Relaxed structures from a DFT study of interstitial H near the interface of nitrided SiO2 on the polar faces of 4H-SiC

They can include metastable forms and reference structures, such as a clean host or a free molecule. Learned potentials proposed many of the starting structures, and made any amorphous part.

A periodic cell (C166H7N26O124Si244, charge -1), relaxed in HSE06:
567
Lattice="10.6704 11.089 0 -11.524 11.089 0 -0.4669 -0.38 26.8402" pbc="T T T"
C -3.521 11.785 0.56
C 7.565 11.78 0.573
C 3.298 7.288 0.705
C 0.213 7.94 0.699
C -9.487 13.146 0.728
C 1.62 13.148 0.74
C 2.871 18.375 0.71
C -0.211 19.024 0.686
C -0.966 2.933 0.818
C -4.75 6.513 0.779
C -1.379 14.024 0.825
C -5.176 17.604 0.754
C 1.217 5.057 0.885
N -2.717 8.783 0.919
N 8.374 8.783 0.914
N -5.685 9.563 0.898
N 5.406 9.566 0.899
N -0.544 10.968 0.929
N 10.546 10.966 0.92
N -6.511 12.464 0.947
C 0.796 16.144 0.898
N -1.846 5.821 1.034
N -8.644 10.245 0.964
N 2.453 10.249 0.973
N 4.583 12.466 0.961
N -4.419 14.695 0.989
N 6.67 14.695 1.001
N -7.326 15.372 0.993
N 3.771 15.371 1.013
N -2.271 16.909 1.033
Si -6.065 7.851 1.312
Si 5.032 7.852 1.306
Si -1.045 9.285 1.324
Si -3.987 10.005 1.282
Si 7.104 10.003 1.287
Si -1.785 12.221 1.339
Si 9.305 12.218 1.335
Si 1.569 19.634 1.349
Si -1.475 20.37 1.311
Si 0.767 3.329 1.441
Si 2.948 5.516 1.444
Si -3.045 7.075 1.434
Si 1.996 8.548 1.351
Si -6.955 10.756 1.386
Si 4.14 10.759 1.397
Si -9.944 11.41 1.378
Si 1.157 11.414 1.393
Si -4.834 12.989 1.366
Si 6.257 12.99 1.38
Si -7.759 13.677 1.383
Si 3.339 13.677 1.406
Si -5.675 15.866 1.448
Si -3.474 18.161 1.427
Si -2.32 4.134 1.456
Si -0.159 6.248 1.49
Si 0.35 14.418 1.459
Si -2.74 15.223 1.454
Si 5.418 15.864 1.47
Si 2.524 16.604 1.46
Si -0.584 17.334 1.489
C -6.107 7.772 3.221
C 4.991 7.776 3.215
C 1.988 8.501 3.247
C -0.972 9.243 3.234
C -3.968 10.032 3.206
C 7.124 10.03 3.207
C -1.839 12.225 3.239
C 9.251 12.223 3.232
C 1.562 19.584 3.243
C -1.401 20.324 3.223
C 0.741 3.335 3.305
C -2.27 4.089 3.319
C 2.878 5.568 3.307
C -0.124 6.291 3.337
C -3.12 7.059 3.302
C -6.959 10.734 3.265
C 4.136 10.738 3.279
C -9.951 11.469 3.262
C 1.149 11.474 3.279
C -4.812 12.947 3.255
C 6.278 12.948 3.269
C -7.815 13.683 3.271
C 3.282 13.683 3.296
C 0.32 14.423 3.324
C -2.691 15.177 3.32
C -5.668 15.922 3.312
C 5.425 15.918 3.333
C 2.452 16.653 3.325
C -0.548 17.376 3.339
C -3.548 18.146 3.299
Si 0.293 1.607 3.896
Si 2.447 3.833 3.921
Si -0.556 4.564 3.937
Si -3.546 5.331 3.944
Si 4.579 6.066 3.916
Si 1.585 6.792 3.923
Si -1.412 7.543 3.926
Si -4.403 8.301 3.879
Si 6.694 8.299 3.877
Si -7.393 9.007 3.878
Si 3.704 9.01 3.883
Si 0.719 9.747 3.901
Si -2.261 10.493 3.871
Si 8.833 10.486 3.86
Si -5.251 11.232 3.89
Si 5.844 11.232 3.902
Si -8.243 11.961 3.901
Si 2.854 11.963 3.927
Si -0.13 12.698 3.92
Si -3.118 13.444 3.91
Si 7.973 13.444 3.91
Si -6.101 14.182 3.904
Si 4.991 14.18 3.933
Si -3.968 16.417 3.939
Si 4.149 17.153 3.935
Si 1.159 17.876 3.932
Si -1.837 18.626 3.925
Si 0.29 20.828 3.883
Si 2.022 14.921 3.951
Si -0.978 15.651 3.95
C 0.285 1.614 5.782
C 2.432 3.843 5.798
C -0.563 4.577 5.812
C -3.555 5.331 5.819
C 4.567 6.071 5.796
C 1.573 6.802 5.806
C -1.422 7.549 5.807
C -4.415 8.289 5.78
C 6.683 8.288 5.779
C -7.398 9.009 5.779
C 3.697 9.014 5.786
C 0.717 9.754 5.799
C -2.27 10.494 5.776
C 8.823 10.484 5.76
C -5.26 11.233 5.784
C 5.835 11.234 5.797
C -8.248 11.968 5.787
C 2.849 11.972 5.819
C -0.137 12.707 5.811
C -3.121 13.447 5.8
C 7.968 13.446 5.799
C -6.105 14.189 5.786
C 4.983 14.187 5.822
C 2.005 14.929 5.833
C -0.983 15.661 5.829
C -3.974 16.414 5.818
C 4.135 17.156 5.82
C 1.15 17.883 5.819
C -1.843 18.626 5.809
C 0.288 20.829 5.775
Si 0.721 3.342 6.411
Si -2.28 4.091 6.417
Si 2.86 5.573 6.414
Si -0.142 6.314 6.418
Si -3.132 7.058 6.43
Si -6.116 7.79 6.428
Si 4.98 7.793 6.422
Si 1.994 8.525 6.435
Si -0.992 9.271 6.429
Si -3.981 10.007 6.413
Si 7.114 10.005 6.413
Si -6.968 10.736 6.41
Si 4.127 10.738 6.434
Si -9.958 11.465 6.396
Si 1.143 11.479 6.445
Si -1.844 12.215 6.429
Si 9.247 12.203 6.399
Si -4.831 12.956 6.415
Si 6.261 12.955 6.437
Si -7.812 13.696 6.404
Si -2.696 15.174 6.434
Si -5.687 15.918 6.419
Si 5.409 15.919 6.444
Si -0.56 17.393 6.44
Si -3.557 18.143 6.425
Si 1.57 19.609 6.428
Si -1.418 20.352 6.414
Si 3.275 13.694 6.46
Si 0.296 14.43 6.454
Si 2.429 16.655 6.454
C 0.714 3.347 8.288
C -2.292 4.1 8.284
C -5.271 4.832 8.326
C 2.852 5.577 8.285
C -0.155 6.322 8.289
C -3.137 7.057 8.318
C -6.123 7.787 8.312
C 4.969 7.792 8.306
C -9.107 8.523 8.317
C 1.984 8.527 8.325
C -0.997 9.277 8.315
C -3.989 10.006 8.297
C 7.105 10.006 8.301
C -6.976 10.739 8.299
C 4.12 10.743 8.325
C -9.963 11.464 8.269
C 1.14 11.488 8.333
C -1.849 12.221 8.312
C 9.239 12.202 8.273
C -4.84 12.963 8.292
C 6.251 12.962 8.323
C -7.817 13.701 8.275
C 3.263 13.702 8.346
C 0.288 14.438 8.336
C -2.705 15.181 8.31
C -5.702 15.92 8.298
C 2.42 16.654 8.338
C -0.566 17.398 8.32
C -3.563 18.144 8.309
C -1.423 20.359 8.3
Si -0.139 -0.096 8.93
Si -1.028 2.847 8.864
Si -3.988 3.604 8.947
Si 4.112 4.336 8.928
Si 1.14 5.109 8.886
Si -1.85 5.817 8.937
Si 6.245 6.558 8.93
Si -2.705 8.786 8.943
Si 8.391 8.786 8.931
Si -5.697 9.506 8.941
Si -8.687 10.251 8.94
Si -3.563 11.732 8.932
Si 7.534 11.729 8.938
Si -6.548 12.47 8.921
Si -9.514 13.175 8.878
Si -4.418 14.692 8.924
Si -2.275 16.908 8.941
Si -0.15 19.125 8.948
Si -4.846 6.559 8.954
Si -7.828 7.29 8.963
Si 3.264 7.293 8.955
Si 0.27 8.036 8.958
Si 5.397 9.508 8.953
Si 2.409 10.251 8.975
Si -0.563 10.999 8.966
Si 4.537 12.472 8.973
Si 1.556 13.21 9.003
Si -1.423 13.949 8.952
Si 3.699 15.424 8.982
Si 0.71 16.164 8.977
C -1.041 2.846 10.707
C 1.132 5.12 10.742
C -9.514 13.163 10.736
C -0.139 -0.084 10.831
C -3.982 3.611 10.836
C 4.093 4.337 10.821
C -1.851 5.815 10.833
C -4.846 6.561 10.848
C 6.234 6.556 10.813
C -2.71 8.794 10.83
C 8.386 8.799 10.814
C -5.712 9.498 10.833
C 5.386 9.5 10.85
C -8.697 10.256 10.838
C -3.577 11.738 10.806
C 7.53 11.738 10.829
C -6.563 12.478 10.803
C -1.438 13.959 10.827
C -4.433 14.703 10.8
C -2.277 16.917 10.828
C -0.163 19.139 10.84
C -7.837 7.288 10.856
C 3.249 7.282 10.855
C 0.252 8.032 10.86
C 2.398 10.246 10.865
C -0.563 11.007 10.854
C 4.521 12.482 10.867
C 1.54 13.222 10.91
C 3.707 15.43 10.878
C 0.706 16.171 10.864
Si 0.702 3.345 11.132
Si -1.419 1.156 11.432
Si -2.255 4.077 11.435
Si -3.131 7.066 11.438
Si -4.008 10.019 11.441
Si -6.981 10.755 11.427
Si -4.858 12.979 11.416
Si 6.24 12.978 11.448
Si -7.857 13.7 11.439
Si -2.72 15.183 11.427
Si -5.724 15.919 11.429
Si -3.573 18.157 11.399
Si -5.25 4.837 11.494
Si 2.808 5.554 11.478
Si -0.148 6.292 11.488
Si -6.136 7.77 11.498
Si 4.953 7.764 11.486
Si -9.124 8.529 11.456
Si 1.958 8.515 11.485
Si -1.008 9.3 11.48
Si 7.093 10.015 11.451
Si 4.105 10.744 11.475
Si -9.967 11.49 11.497
Si -1.857 12.238 11.459
Si 3.236 13.727 11.547
Si 0.239 14.452 11.55
Si 2.414 16.646 11.504
Si -0.565 17.411 11.486
Si -1.438 20.384 11.461
Si 1.129 11.494 11.566
C 0.7 3.333 12.854
C -3.589 18.167 13.244
C -1.4 1.183 13.327
C -2.214 4.062 13.346
C -3.121 7.077 13.3
C -9.125 8.544 13.324
C -4.032 10.019 13.319
C 7.086 10.028 13.332
C -6.983 10.76 13.299
C -1.893 12.246 13.291
C -4.889 13 13.279
C 6.234 12.989 13.312
C -7.887 13.709 13.343
C -2.76 15.198 13.303
C -5.743 15.925 13.316
C -5.197 4.849 13.407
C 2.775 5.51 13.414
C -0.157 6.264 13.438
C 4.929 7.734 13.405
C -6.147 7.754 13.429
C 1.94 8.488 13.366
C -1.02 9.328 13.381
C 4.11 10.739 13.36
C 0.18 14.496 13.423
C 2.431 16.64 13.388
C -0.566 17.455 13.393
C -1.463 20.418 13.369
C -9.977 11.497 13.499
C 1.153 11.482 13.464
C 3.217 13.763 13.461
Si -4.037 16.446 13.82
Si 0.326 1.846 13.882
Si -2.714 2.373 13.914
Si 2.174 3.744 13.865
Si -0.398 4.392 13.884
Si -3.44 5.349 13.921
Si -1.443 7.603 13.949
Si 3.652 9.005 13.917
Si -7.416 9.055 13.894
Si -2.347 10.573 13.926
Si 8.778 10.569 13.946
Si -5.299 11.279 13.911
Si 5.808 11.262 13.94
Si -3.161 13.463 13.89
Si -1.91 18.693 13.902
Si 4.489 5.972 14.044
Si -4.418 8.29 13.964
Si 6.661 8.283 13.951
Si -8.231 11.989 13.978
Si 2.858 12.001 14.031
Si -6.16 14.224 13.957
Si 4.979 14.23 14.009
Si -1.102 15.742 13.996
Si 1.211 17.896 14.007
Si -6.541 5.992 14.077
Si 1.538 6.749 14.073
Si -10.432 9.713 14.058
Si 0.693 9.762 14.052
Si 1.828 15.006 14.145
Si -0.21 12.723 14.255
C 0.707 3.304 15.165
H -4.39 8.285 15.444
H 6.683 8.285 15.428
O -3.969 16.607 15.439
O -3.109 5.46 15.53
O 3.471 8.962 15.54
O -7.599 9.2 15.517
O -3.205 13.302 15.531
O -2.712 2.202 15.551
O -2.618 10.726 15.56
O 8.558 10.741 15.586
O -7.931 12.084 15.598
O -1.457 16.031 15.622
N -2.137 18.709 15.612
O 4.509 5.665 15.685
N -1.591 7.778 15.665
N -5.266 11.515 15.654
N 5.887 11.49 15.684
O 3.219 12.057 15.654
N -6.196 14.198 15.722
O 4.206 16.736 15.72
N 1.619 17.98 15.722
N 0.709 9.434 15.794
N 4.987 14.171 15.77
N 0.239 20.326 15.774
N 1.639 6.819 15.853
C 1.314 15.234 16.034
Si -2.588 17.117 16.14
Si -8.891 8.522 16.205
Si -3.64 11.859 16.154
Si 7.504 11.853 16.177
H 0.524 14.485 16.169
H 0.695 3.278 16.252
Si 2.104 8.476 16.258
Si 4.647 12.534 16.294
Si -6.507 12.56 16.255
Si -2.059 6.31 16.416
Si -0.939 19.359 16.649
O -0.687 5.437 16.67
Si -0.624 8.78 16.69
H 2.104 14.868 16.688
Si -6.542 15.575 16.722
Si 4.699 15.559 16.751
Si 0.896 16.893 16.902
Si 0.635 6.274 17.169
O -0.369 17.933 17.243
O -4.83 5.136 17.692
O 0.026 7.684 17.719
O -3.643 11.957 17.736
O -5.452 16.224 17.748
O -3.027 17.261 17.67
O -2.757 6.729 17.782
O 2.51 8.549 17.791
O -8.612 8.554 17.765
O -1.337 9.683 17.833
O 7.537 11.984 17.756
O -7.641 14.985 17.822
O -6.665 12.579 17.873
O 4.551 12.56 17.915
O 3.685 15.005 17.942
O -1.383 20.11 18.019
Si -4.45 17.28 18.443
Si -4.099 6.289 18.537
O 1.195 5.666 18.593
O 6.372 7.663 18.558
O 1.123 16.625 18.571
O -5.018 7.607 18.704
O -11.17 11.403 18.71
Si -7.582 13.631 18.724
O 0.107 11.591 18.772
Si 3.715 13.633 18.812
O -9.066 13.004 18.921
O 2.24 13.036 19.072
O 6.091 10.296 19.243
Si -0.983 10.468 19.194
Si 7.329 11.353 19.214
Si -3.833 11.457 19.241
Si -1.381 21.205 19.192
Si -8.587 8.829 19.332
O -4.927 10.253 19.317
Si 2.605 8.807 19.356
O 8.637 10.49 19.527
Si -9.816 11.734 19.546
Si 5.73 8.741 19.597
O -8.911 10.392 19.568
O 2.333 10.381 19.62
Si 1.465 11.755 19.637
Si -5.483 8.773 19.718
O -2.377 11.009 19.746
O 4.14 8.524 19.757
O -3.559 5.728 19.944
O -7.081 8.67 19.864
O -3.959 16.839 19.912
Si 0.429 17.329 19.9
Si 0.758 6.366 20.029
O -1.208 17.084 20.019
O 1.02 18.863 19.956
O 1.553 7.803 20.094
O -4.148 12.769 20.123
O -0.878 6.199 20.155
O 7.266 12.645 20.185
O -6.968 13.813 20.205
O 4.376 13.831 20.26
O -0.343 9.786 20.564
Si -2.581 16.497 20.692
O -0.769 20.764 20.654
Si -2.195 5.452 20.768
O -2.551 14.868 20.833
O -2.028 3.825 20.859
O 6.336 8.429 21.055
O -10.251 11.951 21.107
O -4.898 8.403 21.168
O 1.008 11.934 21.195
Si -2.995 2.611 21.35
Si -3.616 13.741 21.311
O 0.909 16.738 21.349
O 1.252 5.643 21.402
Si -6.404 13.662 21.708
Si -10.861 10.627 21.847
Si 0.225 10.654 21.837
Si 4.859 13.642 21.78
O -4.989 14.448 21.834
O 6.3 14.369 21.901
O -3.427 10.346 22.112
O 7.698 10.41 22.118
O -2.477 6.037 22.241
O -6.067 12.135 22.16
O 5.133 12.095 22.172
O -2.82 17.123 22.164
Si 6.713 9.17 22.418
O -2.272 1.79 22.548
Si -4.449 9.167 22.498
O -2.924 12.87 22.492
O -7.521 14.168 22.746
O 1.258 9.885 22.825
O -9.717 9.95 22.773
O -0.983 11.135 22.771
O 3.743 14.162 22.811
O -0.504 -0.085 22.872
Si 1.335 5.766 23.006
Si -2.546 11.376 22.982
Si 8.621 11.353 23.043
Si 0.97 16.827 22.954
O 5.428 9.742 23.213
O 7.473 8.11 23.321
O -5.696 9.814 23.286
O -3.711 8.108 23.418
Si -3.683 17.644 23.412
Si -3.323 6.558 23.49
O 2.368 6.916 23.459
Si 4.93 11.24 23.525
O 1.536 15.408 23.451
O 1.985 17.979 23.452
O 1.891 4.366 23.551
Si -6.184 11.323 23.553
O -4.663 5.673 23.697
O -5.038 16.786 23.66
O -0.409 17.125 23.743
O -0.052 6.085 23.763
O 3.36 11.228 23.811
O -7.73 11.297 23.933
Si 3.237 3.646 24.038
Si 2.857 14.716 24.033
Si 2.074 10.333 24.155
Si -9.005 10.36 24.171
O -2.909 11.059 24.546
O 8.204 11.037 24.59
O 4.282 4.657 24.75
O -6.472 7.31 24.706
O 4.627 7.292 24.651
O -2.789 17.603 24.737
Si 5.366 5.855 24.807
O -2.422 6.519 24.81
Si -8.071 7.507 24.802
Si 3.035 7.506 24.795
O 5.736 11.871 24.801
O -5.341 11.978 24.788
O 3.812 15.764 24.808
Si -5.765 5.857 24.854
O -8.514 9.036 24.93
O 2.605 9.038 24.941
Si -0.941 6.026 25.114
O -9.971 11.226 25.126
O 1.16 11.226 25.134
O -8.848 13.63 25.082
O 2.278 13.613 25.069
Si -1.319 17.109 25.082
O -0.031 2.15 25.232
O -0.425 13.246 25.239
O -2.802 2.312 25.36
O -3.187 13.42 25.356
O -1.114 4.447 25.484
Si -3.883 11.936 25.517
Si 7.195 11.904 25.534
O -1.505 15.543 25.493
Si 1.453 1.653 25.691
Si 1.055 12.741 25.698
Si -1.351 2.886 25.839
Si -1.741 13.984 25.848
O 2.59 6.7 26.137
O -0.277 7.122 26.148
O 2.143 17.792 26.143
O -0.691 18.212 26.132
O -4.957 5.872 26.243
O -5.377 16.977 26.214
H 0.789 4.682 26.636
H 0.375 15.764 26.65
